Relaxed structures from a DFT study of an O vacancy near the interface of Al2O3 on cation-terminated In0.5Ga0.5As(001)

They can include metastable forms and reference structures, such as a clean host or a free molecule. Learned potentials proposed many of the starting structures, and made any amorphous part.

A reaction's end (Al58As48Ga28H4In28O97, charge +2), relaxed in r2SCAN:
263
Lattice="11.849 0 0 0 11.7451 0 0.4268 0.5867 31.418" pbc="T T T"
In 6.552 5.613 0.038
In 0.494 0.079 0.109
Ga 9.091 3.098 0.086
O 7.916 10.605 0.129
Ga 2.683 3.293 0.242
In 11.447 6.597 0.309
In 6.154 0.055 0.443
Ga 2.94 9.164 0.894
Ga 8.999 9.273 0.857
As 4.394 4.738 1.514
As 7.656 1.805 1.665
As 10.261 4.69 1.656
As 1.706 1.672 1.841
As 7.554 7.472 1.752
As 1.565 7.469 1.855
As 10.565 10.776 1.908
As 4.455 10.64 2.019
In 0.068 3.227 3.124
In 5.939 3.275 3.081
Ga 9.04 0.378 3.236
Ga 3.127 6.084 3.199
Ga 8.904 6.076 3.245
In 6.03 8.973 3.295
In 0.105 9.119 3.342
Ga 3.038 0.359 3.407
As 1.707 4.645 4.645
As 7.659 10.557 4.641
As 4.482 1.818 4.735
As 10.33 1.857 4.722
As 7.536 4.643 4.697
As 4.355 7.606 4.736
As 10.31 7.582 4.689
As 1.709 10.566 4.804
In 6.062 0.269 6.142
In 0.118 6.144 6.121
Ga 8.982 9.097 6.144
In 11.913 0.335 6.166
Ga 3.059 3.239 6.169
Ga 8.946 3.256 6.181
In 5.998 6.157 6.171
Ga 3.052 9.101 6.229
As 1.686 1.783 7.644
As 7.617 1.765 7.648
As 10.339 4.716 7.628
As 1.67 7.625 7.648
As 7.596 7.654 7.628
As 4.435 10.587 7.646
As 10.329 10.582 7.627
As 4.401 4.707 7.656
Ga 3.053 0.311 9.088
Ga 8.984 0.309 9.097
In 6.024 3.249 9.098
In 11.925 3.244 9.106
Ga 3.04 6.173 9.096
Ga 8.985 6.2 9.071
In 6.002 9.108 9.114
In 11.92 9.115 9.089
As 4.421 1.786 10.56
As 10.343 1.772 10.602
As 1.656 4.749 10.573
As 7.623 4.75 10.567
As 4.399 7.623 10.587
As 10.333 7.647 10.58
As 1.665 10.592 10.56
As 7.609 10.592 10.56
In 6.047 0.346 12.015
Ga 3.046 3.277 11.964
Ga 8.992 3.299 12.024
Ga 3 9.093 11.99
Ga 8.96 9.125 11.999
In 11.933 0.291 12.073
In 6.035 6.2 12.062
In 11.929 6.205 12.074
As 1.708 1.839 13.448
As 4.406 10.557 13.389
As 7.635 1.847 13.492
As 4.406 4.712 13.484
As 10.279 10.551 13.521
As 10.35 4.74 13.579
As 1.619 7.721 13.584
As 7.62 7.709 13.553
Ga 3.078 0.304 14.777
Ga 9.003 0.379 14.929
Ga 3.037 6.192 14.895
In 6.038 9.266 14.94
In 5.93 3.185 14.962
In 11.987 3.247 14.999
Ga 8.965 6.236 15.009
In 11.749 9.078 15.101
As 1.563 10.777 16.248
As 4.517 1.49 16.376
As 10.481 1.664 16.446
As 7.635 4.637 16.385
As 1.81 4.71 16.425
As 4.409 7.734 16.37
As 7.4 10.956 16.462
As 10.249 7.566 16.79
Ga 2.74 9.111 17.505
Ga 3.092 2.94 17.638
In 6.089 6.254 17.62
Ga 8.861 9.481 17.615
Ga 9.109 3.155 17.776
In 0.465 0.563 18.106
In 0.423 6.11 18.14
O 1.465 7.918 18.21
H 6.743 8.509 18.358
In 6.049 0.651 18.523
O 1.629 2.249 18.644
O 8.093 1.903 18.7
H 9.938 4.117 18.698
H 7.236 8.082 18.743
O 4.405 3.325 18.917
O 2.608 10.011 19.165
O 8.592 10.266 19.325
O 4.065 0.76 19.584
O 3.505 5.891 19.597
O 6.169 5.974 19.729
Al 1.181 8.765 19.72
O 0.749 4.785 19.806
Al 4.796 4.779 19.82
O 5.595 10.356 19.795
O 11.37 9.423 19.864
O 11.583 11.885 20.012
Al 1.219 3.116 20.109
Al 3.864 10.83 20.137
Al 10.165 10.755 20.202
Al 8.274 1.738 20.433
O 11.905 7.195 20.534
O 6.525 1.402 20.627
Al 4.387 2.224 20.597
Al 7.146 10.03 20.579
O 11.525 2.624 20.83
Al 3.176 6.792 20.998
O 2.358 8.306 20.992
O 9.452 0.577 21.134
O 2.746 3.125 21.133
O 5.378 3.742 21.124
O 8.642 3.279 21.344
Al 0.463 5.696 21.274
Al 6.27 6.814 21.337
O 7.224 8.341 21.267
Al 10.966 8.465 21.425
O 9.567 9.713 21.57
Al 11.459 0.96 21.691
O 3.156 10.663 21.833
Al 10.371 3.408 21.952
Al 6.946 3.796 21.964
O 4.621 6.917 21.991
O 7.278 11.116 21.985
O 4.428 1.178 22.138
O 2.118 5.733 22.054
O 10.983 5.036 22.251
Al 6.147 0.773 22.396
O 1.318 1.044 22.351
O 7.006 5.537 22.352
O 9.889 7.446 22.48
O 0.375 9.091 22.543
Al 2.198 9.259 22.506
Al 2.843 4.135 22.599
Al 8.492 8.565 22.633
Al 2.942 0.44 22.791
Al 9.069 11.295 22.803
O 10.954 11.447 22.981
O 6.741 2.454 23.053
O 10.983 2.309 23.211
O 4.197 4.706 23.553
Al 10.259 6.111 23.568
O 1.474 3.768 23.672
O 2.94 8.11 23.667
Al 1.059 2.036 23.842
Al 3.83 6.553 23.765
O 8.866 1.006 23.869
O 7.601 7.675 23.913
O 8.719 9.879 23.855
Al 11.859 10.245 23.872
Al 7.233 5.991 24.087
O 1.823 10.324 24.131
O 8.942 5.16 24.229
O 2.808 1.356 24.327
O 6.203 12.104 24.271
Al 7.365 1.66 24.476
O 11.763 6.404 24.477
O 5.303 6.72 24.732
Al 1.134 5.139 24.813
Al 10.28 1.61 24.892
O 6.764 4.661 25.148
Al 2.443 8.972 25.144
O 12.069 1.36 25.212
Al 4.99 4.657 25.219
O 2.686 5.846 25.205
Al 8.198 8.884 25.211
O 11.072 9.544 25.279
O 6.374 9.493 25.411
O 9.511 7.512 25.569
Al 8.532 4.077 25.684
O 10.254 3.315 25.765
Al 11.434 7.78 25.78
Al 6.077 11.188 25.797
Al 3.7 1.453 25.875
O 7.865 2.429 25.924
O 4.594 3.031 25.927
Al 5.424 8.104 25.91
O 1.291 8.272 26.25
O 3.767 8.685 26.252
O 9.744 12.189 26.257
O 1.029 4.283 26.351
O 4.567 11.769 26.456
Al 10.294 10.473 26.742
Al 0.738 1.002 26.839
O 8.615 9.639 26.777
O 4.532 5.339 26.908
O 2.39 1.459 27.099
Al 11.401 3.62 27.117
Al 2.638 5.048 27.056
O 11.162 6.527 27.086
Al 9.396 6.598 27.084
O 6.592 7.407 27.082
O 12.103 11.136 27.103
O 8.689 5.005 27.216
O 6.942 12.001 27.161
Al 8.449 1.234 27.342
Al 2.631 8.044 27.643
Al 4.867 3.629 27.724
O 11.538 2.011 27.864
O 1.935 6.399 27.994
Al 7.64 8.775 28.1
O 3.121 3.756 28.216
Al 5.601 6.301 28.159
O 10.852 9.382 28.221
Al 5.446 12.053 28.34
O 4.925 2.036 28.404
O 8.665 2.634 28.457
O 6.244 4.59 28.486
Al 12.126 6.151 28.49
O 8.881 7.405 28.5
O 4.181 7.508 28.463
O 6.067 9.656 28.457
Al 0.394 10.341 28.644
Al 3.093 1.898 28.747
Al 7.98 4.195 28.716
O 11.737 4.442 28.708
O 1.993 9.472 28.717
O 9.267 12.02 28.803
O 3.735 11.85 29.111
Al 10.645 1.285 29.258
Al 10.015 8.425 29.49
Al 5.211 8.529 29.472
O 8.463 9.462 29.557
O 6.236 7.096 29.75
O 11.455 7.143 29.711
Al 3.054 10.44 29.785
Al 8.109 11.131 29.795
O 11.789 11.684 29.757
O 6.547 11.991 29.812
O 1.718 2.069 29.898
Al 0.641 3.479 30.035
O 8.332 4.717 30.422
O 10.886 2.609 30.552
O 4.206 9.356 30.619
H 4.136 3.213 30.684
O 1.503 4.606 31.054
O 10.49 8.8 31.197
O 2.176 10.767 31.267

A reaction's end (Al58As48Ga28H4In28O97, charge +2), relaxed in r2SCAN:
263
Lattice="11.849 0 0 0 11.7451 0 0.4268 0.5867 31.418" pbc="T T T"
In 6.554 5.619 0.044
In 0.497 0.077 0.119
Ga 9.093 3.1 0.09
O 7.924 10.613 0.132
Ga 2.687 3.299 0.247
In 11.45 6.603 0.315
In 6.16 0.061 0.446
Ga 2.944 9.169 0.9
Ga 9.005 9.278 0.863
As 4.395 4.749 1.515
As 7.657 1.813 1.669
As 10.261 4.696 1.656
As 1.706 1.681 1.844
As 7.555 7.481 1.754
As 1.567 7.477 1.862
As 10.566 10.784 1.914
As 4.456 10.65 2.019
In 0.07 3.237 3.129
In 5.941 3.288 3.084
Ga 9.042 0.389 3.242
Ga 3.13 6.095 3.206
Ga 8.906 6.086 3.247
In 6.032 8.985 3.298
In 0.108 9.129 3.349
Ga 3.039 0.371 3.409
As 1.707 4.658 4.648
As 7.658 10.571 4.644
As 4.482 1.832 4.734
As 10.33 1.871 4.726
As 7.536 4.659 4.699
As 4.356 7.622 4.74
As 10.309 7.594 4.69
As 1.71 10.581 4.806
In 6.062 0.288 6.143
In 0.119 6.16 6.124
Ga 8.982 9.111 6.146
In 11.915 0.351 6.171
Ga 3.061 3.254 6.171
Ga 8.945 3.273 6.186
In 6.003 6.177 6.176
Ga 3.052 9.118 6.234
As 1.686 1.803 7.647
As 10.336 4.738 7.631
As 1.666 7.645 7.65
As 7.599 7.675 7.635
As 4.432 10.611 7.645
As 10.325 10.599 7.624
As 7.614 1.786 7.65
As 4.403 4.725 7.652
Ga 3.051 0.332 9.094
Ga 8.98 0.327 9.096
In 6.024 3.276 9.103
In 11.923 3.266 9.106
Ga 3.044 6.193 9.091
Ga 8.988 6.222 9.084
In 6.005 9.142 9.113
In 11.911 9.132 9.09
As 4.421 1.812 10.562
As 10.337 1.793 10.594
As 1.656 4.774 10.566
As 7.621 4.774 10.575
As 4.402 7.65 10.571
As 10.329 7.676 10.596
As 1.655 10.612 10.557
As 7.605 10.623 10.568
In 6.054 0.389 12.027
Ga 3.045 3.307 11.96
Ga 8.994 3.315 12.024
Ga 2.995 9.108 11.975
Ga 8.942 9.151 12.019
In 11.917 0.309 12.067
In 11.945 6.235 12.077
In 6.051 6.26 12.061
As 1.699 1.86 13.432
As 4.403 10.576 13.359
As 7.638 1.883 13.518
As 4.397 4.778 13.457
As 10.263 10.588 13.529
As 10.355 4.763 13.556
As 1.64 7.746 13.592
As 7.612 7.752 13.589
Ga 3.055 0.297 14.737
In 5.949 3.307 14.929
Ga 3.064 6.231 14.928
Ga 8.972 0.385 14.97
In 11.982 3.27 14.978
Ga 8.996 6.252 15.007
In 5.971 9.295 14.971
In 11.747 9.1 15.078
As 1.548 10.8 16.24
As 4.487 1.593 16.268
As 10.453 1.724 16.447
As 1.805 4.724 16.417
As 7.607 4.743 16.406
As 4.435 7.728 16.453
As 7.388 10.941 16.49
As 10.282 7.593 16.734
Ga 2.689 9.094 17.472
Ga 3.081 2.97 17.617
Ga 9.104 3.276 17.742
In 6.398 6.588 17.746
Ga 8.607 9.237 17.673
In 0.416 0.596 18.07
In 0.362 6.094 18.093
O 1.443 7.89 18.205
H 7.4 8.117 18.187
In 6.104 0.979 18.319
O 1.66 2.223 18.648
O 8.061 2.034 18.691
H 9.96 4.195 18.687
O 4.445 3.257 18.897
H 5.414 9.349 19.183
O 2.572 9.988 19.155
O 8.544 10.23 19.332
O 4.191 0.672 19.563
O 3.532 5.843 19.595
Al 4.852 4.758 19.748
Al 1.152 8.71 19.723
O 0.747 4.774 19.786
O 6.2 5.972 19.762
O 11.355 9.405 19.887
O 5.501 9.996 19.899
O 11.552 11.873 19.98
Al 1.232 3.109 20.097
Al 3.761 10.823 20.145
Al 10.14 10.73 20.168
Al 8.265 1.744 20.417
O 11.902 7.187 20.545
O 6.525 1.386 20.605
Al 4.424 2.19 20.578
Al 7.255 9.942 20.621
O 11.534 2.605 20.822
Al 3.189 6.753 20.984
O 2.366 8.275 20.983
O 9.417 0.552 21.107
O 2.762 3.092 21.119
O 5.402 3.729 21.089
O 8.648 3.267 21.347
Al 0.467 5.677 21.257
O 7.25 8.28 21.309
Al 6.273 6.775 21.369
Al 10.954 8.453 21.433
O 9.518 9.697 21.561
Al 11.462 0.934 21.664
O 3.122 10.651 21.829
Al 10.379 3.39 21.944
Al 6.949 3.781 21.963
O 2.12 5.707 22.039
O 4.619 6.906 22
O 7.22 11.08 21.964
O 4.419 1.144 22.123
O 10.986 5.019 22.243
O 1.311 1.023 22.346
Al 6.141 0.759 22.389
O 7.007 5.509 22.386
O 9.899 7.431 22.5
O 0.368 9.073 22.547
Al 2.186 9.224 22.5
Al 2.853 4.112 22.583
Al 8.496 8.524 22.671
Al 9.067 11.274 22.793
Al 2.929 12.169 22.805
O 10.948 11.421 22.945
O 6.735 2.434 23.043
O 10.981 2.294 23.207
O 4.201 4.687 23.546
Al 10.272 6.082 23.569
O 1.476 3.753 23.66
O 2.934 8.093 23.668
Al 1.043 2.027 23.832
Al 3.831 6.537 23.76
O 8.867 0.983 23.854
O 7.603 7.654 23.95
O 8.708 9.867 23.858
Al 11.86 10.241 23.869
Al 7.238 5.97 24.114
O 1.825 10.316 24.123
O 8.949 5.15 24.246
O 2.802 1.353 24.325
O 6.204 12.088 24.263
Al 7.368 1.642 24.465
O 11.767 6.387 24.482
O 5.301 6.702 24.736
Al 1.142 5.122 24.808
Al 10.272 1.602 24.895
Al 2.443 8.963 25.143
O 12.062 1.336 25.202
O 6.764 4.644 25.17
Al 4.985 4.651 25.222
O 2.692 5.83 25.199
Al 8.195 8.88 25.23
O 11.072 9.543 25.276
O 6.37 9.485 25.414
O 9.517 7.518 25.589
Al 8.537 4.064 25.698
O 10.261 3.306 25.769
Al 11.433 7.772 25.783
Al 6.071 11.181 25.796
Al 3.694 1.45 25.876
O 7.88 2.41 25.907
O 4.587 3.026 25.93
Al 5.424 8.092 25.91
O 1.289 8.267 26.248
O 3.766 8.674 26.249
O 1.035 4.269 26.347
O 9.74 12.18 26.255
O 4.559 11.763 26.445
Al 10.296 10.467 26.745
Al 0.734 0.993 26.835
O 8.612 9.642 26.788
O 4.528 5.334 26.913
O 2.385 1.454 27.098
Al 11.407 3.616 27.121
Al 2.638 5.039 27.058
O 11.166 6.516 27.091
Al 9.401 6.592 27.096
O 6.592 7.402 27.085
O 12.101 11.129 27.106
O 8.692 5 27.225
O 6.936 11.997 27.157
Al 8.446 1.225 27.343
Al 2.632 8.038 27.645
Al 4.865 3.625 27.729
O 11.536 2.003 27.861
O 1.936 6.393 27.992
Al 7.638 8.772 28.111
O 3.119 3.748 28.219
Al 5.598 6.298 28.164
O 10.852 9.375 28.222
Al 5.448 12.047 28.346
O 4.923 2.028 28.403
O 8.636 2.629 28.449
O 6.238 4.588 28.493
Al 12.129 6.146 28.498
O 8.881 7.403 28.509
O 4.18 7.505 28.467
O 6.065 9.654 28.459
Al 0.395 10.333 28.647
Al 3.091 1.891 28.747
Al 7.973 4.193 28.723
O 11.744 4.436 28.709
O 1.994 9.465 28.718
O 9.272 12.02 28.804
O 3.735 11.842 29.108
Al 10.658 1.273 29.263
Al 10.016 8.424 29.497
Al 5.21 8.527 29.477
O 8.464 9.463 29.563
O 11.457 7.14 29.716
O 6.239 7.097 29.75
Al 3.053 10.436 29.788
Al 8.115 11.133 29.8
O 11.795 11.674 29.761
O 6.551 11.989 29.814
O 1.717 2.062 29.899
Al 0.644 3.475 30.04
O 8.332 4.717 30.424
O 10.886 2.605 30.55
O 4.206 9.354 30.623
H 4.138 3.217 30.687
O 1.506 4.606 31.052
O 10.496 8.806 31.2
O 2.178 10.767 31.269

A reaction's end (Al58As48Ga28H4In28O97, charge +2), relaxed in r2SCAN:
263
Lattice="11.849 0 0 0 11.7451 0 0.4268 0.5867 31.418" pbc="T T T"
In 6.559 5.591 0.02
In 0.484 0.083 0.075
Ga 9.1 3.084 0.074
O 7.905 10.602 0.111
Ga 2.671 3.279 0.223
In 11.46 6.586 0.294
In 6.152 0.057 0.42
Ga 8.995 9.271 0.824
Ga 2.94 9.169 0.883
As 4.396 4.728 1.51
As 10.268 4.685 1.649
As 7.661 1.794 1.663
As 7.562 7.459 1.736
As 1.707 1.655 1.832
As 1.575 7.464 1.849
As 10.561 10.77 1.893
As 4.462 10.639 2.014
In 0.074 3.218 3.113
In 5.946 3.27 3.075
Ga 9.044 0.366 3.236
Ga 3.138 6.078 3.196
Ga 8.914 6.071 3.238
In 6.04 8.962 3.277
In 0.107 9.114 3.324
Ga 3.041 0.351 3.406
As 1.712 4.637 4.636
As 7.659 10.545 4.638
As 4.484 1.817 4.73
As 10.336 1.853 4.718
As 7.546 4.638 4.693
As 4.365 7.606 4.732
As 10.315 7.582 4.682
As 1.712 10.553 4.799
In 6.067 0.264 6.146
In 0.127 6.138 6.123
In 11.921 0.33 6.172
Ga 3.066 3.237 6.183
Ga 8.955 3.251 6.196
In 6.012 6.156 6.179
Ga 3.06 9.092 6.244
Ga 8.989 9.089 6.157
As 1.694 1.778 7.645
As 7.62 1.758 7.648
As 10.346 4.722 7.63
As 1.672 7.618 7.65
As 7.604 7.652 7.635
As 4.439 10.59 7.647
As 10.331 10.581 7.625
As 4.408 4.711 7.652
Ga 3.062 0.308 9.127
Ga 8.989 0.301 9.13
In 11.939 3.246 9.127
In 6.035 3.25 9.12
Ga 3.055 6.173 9.128
Ga 8.995 6.197 9.114
In 6.018 9.118 9.143
In 11.918 9.107 9.111
As 4.436 1.788 10.571
As 10.348 1.775 10.597
As 7.622 4.749 10.579
As 1.665 4.752 10.581
As 4.414 7.635 10.588
As 10.333 7.656 10.603
As 1.661 10.586 10.562
As 7.609 10.602 10.589
Ga 3.071 3.286 12.009
Ga 3.006 9.092 12.03
In 11.925 0.281 12.106
In 6.066 0.369 12.095
Ga 8.999 3.288 12.065
In 6.069 6.232 12.115
In 11.954 6.216 12.123
Ga 8.942 9.116 12.079
As 1.707 1.839 13.435
As 4.407 10.563 13.393
As 4.426 4.738 13.487
As 10.282 10.557 13.544
As 7.646 1.874 13.551
As 10.347 4.744 13.561
As 1.664 7.713 13.601
As 7.624 7.714 13.624
Ga 3.088 0.318 14.811
Ga 8.99 0.353 15.029
In 11.983 3.251 15
Ga 3.118 6.216 14.995
In 5.938 9.227 15.044
In 6.011 3.329 15.054
Ga 9.001 6.19 15.11
In 11.763 9.056 15.13
As 1.57 10.762 16.242
As 4.55 1.576 16.32
As 10.477 1.698 16.448
As 1.798 4.703 16.406
As 7.566 4.806 16.548
As 4.473 7.61 16.529
As 7.423 10.88 16.485
As 10.287 7.59 16.753
H 4.314 10.866 17.28
Ga 2.738 9.038 17.504
H 4.765 10.325 17.542
Ga 3.075 2.95 17.621
Ga 9.093 3.244 17.753
Ga 8.371 9.066 17.828
In 6.733 6.98 17.946
In 0.452 0.543 18.094
In 0.357 6.099 18.097
O 1.436 7.883 18.216
In 6.097 0.663 18.516
O 1.622 2.233 18.626
O 8.13 1.948 18.681
H 10.005 4.156 18.657
O 4.381 3.339 18.883
O 2.558 10 19.153
O 8.485 10.227 19.378
O 4.084 0.765 19.539
O 3.525 5.901 19.59
Al 4.87 4.84 19.681
Al 1.155 8.746 19.72
O 0.736 4.786 19.777
O 6.21 6.045 19.778
O 5.544 10.327 19.845
O 11.338 9.404 19.862
O 11.53 11.863 19.972
Al 1.205 3.116 20.083
Al 3.833 10.832 20.111
Al 10.104 10.713 20.158
Al 8.299 1.751 20.41
Al 4.364 2.27 20.532
O 6.559 1.393 20.598
O 11.894 7.199 20.551
Al 7.09 10.016 20.615
O 11.513 2.61 20.807
O 5.403 3.773 21.027
Al 3.187 6.793 20.984
O 2.351 8.303 20.994
O 9.446 0.575 21.132
O 2.726 3.121 21.112
O 8.647 3.292 21.327
Al 0.471 5.695 21.25
O 7.201 8.351 21.336
Al 6.259 6.826 21.386
Al 10.954 8.47 21.432
O 9.567 9.722 21.596
Al 11.43 0.934 21.653
O 3.13 10.682 21.82
Al 10.372 3.406 21.931
Al 6.936 3.81 21.921
O 2.117 5.732 22.04
O 4.605 6.935 22.018
O 7.258 11.123 22.008
O 4.424 1.215 22.086
O 10.99 5.031 22.233
O 1.294 1.042 22.32
Al 6.139 0.794 22.358
O 7 5.533 22.378
O 9.879 7.446 22.493
O 0.366 9.103 22.542
Al 2.19 9.265 22.501
Al 2.844 4.138 22.571
Al 2.939 0.477 22.738
Al 8.485 8.571 22.654
Al 9.051 11.295 22.796
O 6.726 2.477 23.025
O 10.939 11.467 23.003
O 10.975 2.322 23.203
O 4.194 4.706 23.538
Al 10.271 6.095 23.544
O 1.475 3.767 23.654
Al 3.825 6.559 23.744
O 2.922 8.11 23.673
Al 1.034 2.039 23.806
O 8.844 1.018 23.86
O 7.596 7.673 23.946
O 8.706 9.888 23.875
Al 11.85 10.252 23.871
Al 7.259 5.981 24.096
O 1.805 10.32 24.145
O 8.957 5.162 24.24
O 2.803 1.362 24.293
O 6.17 12.138 24.263
Al 7.343 1.685 24.453
O 11.759 6.399 24.476
O 5.28 6.712 24.746
Al 1.135 5.131 24.797
Al 10.276 1.599 24.86
Al 2.428 8.972 25.145
O 12.066 1.366 25.195
Al 4.985 4.68 25.205
O 6.767 4.67 25.166
O 2.686 5.83 25.211
Al 8.19 8.888 25.225
O 11.067 9.541 25.282
O 6.361 9.503 25.422
O 9.504 7.525 25.595
Al 8.532 4.07 25.681
Al 3.692 1.461 25.839
O 10.242 3.299 25.762
Al 11.425 7.776 25.774
Al 6.065 11.205 25.775
O 7.844 2.427 25.924
O 4.582 3.043 25.918
Al 5.414 8.105 25.904
O 9.742 12.185 26.242
O 1.019 4.281 26.342
O 1.282 8.265 26.258
O 3.757 8.688 26.257
O 4.562 11.788 26.456
Al 10.288 10.469 26.733
Al 0.732 1.002 26.817
O 8.607 9.641 26.795
O 4.53 5.34 26.917
Al 2.633 5.047 27.037
O 2.386 1.461 27.077
Al 11.394 3.616 27.101
O 11.159 6.516 27.083
Al 9.395 6.588 27.086
O 6.583 7.414 27.09
O 12.095 11.14 27.1
O 8.697 4.99 27.221
O 6.933 11.998 27.155
Al 8.444 1.224 27.315
Al 2.625 8.04 27.638
Al 4.862 3.632 27.708
O 11.543 2.011 27.86
O 1.938 6.392 27.997
Al 7.641 8.762 28.106
O 3.111 3.754 28.208
Al 5.595 6.295 28.153
O 10.852 9.376 28.222
Al 5.434 12.067 28.316
O 4.92 2.046 28.407
O 8.7 2.613 28.462
O 6.25 4.58 28.483
Al 12.128 6.143 28.476
O 8.88 7.388 28.51
O 4.175 7.511 28.47
O 6.087 9.654 28.493
Al 12.236 10.346 28.636
Al 3.087 1.899 28.719
Al 7.986 4.173 28.704
O 11.731 4.436 28.701
O 1.984 9.472 28.72
O 9.252 11.994 28.78
O 3.728 11.852 29.101
Al 10.607 1.294 29.228
Al 10.021 8.414 29.484
Al 5.209 8.522 29.477
O 8.47 9.442 29.574
O 11.458 7.127 29.707
O 11.766 11.692 29.749
O 6.223 7.08 29.758
Al 3.051 10.441 29.774
Al 8.086 11.112 29.767
O 6.536 12 29.801
O 1.728 2.07 29.898
Al 0.637 3.471 30.014
O 8.331 4.694 30.42
O 10.884 2.601 30.549
O 4.202 9.359 30.62
H 4.152 3.228 30.682
O 1.487 4.59 31.061
O 10.504 8.789 31.197
O 2.176 10.772 31.263
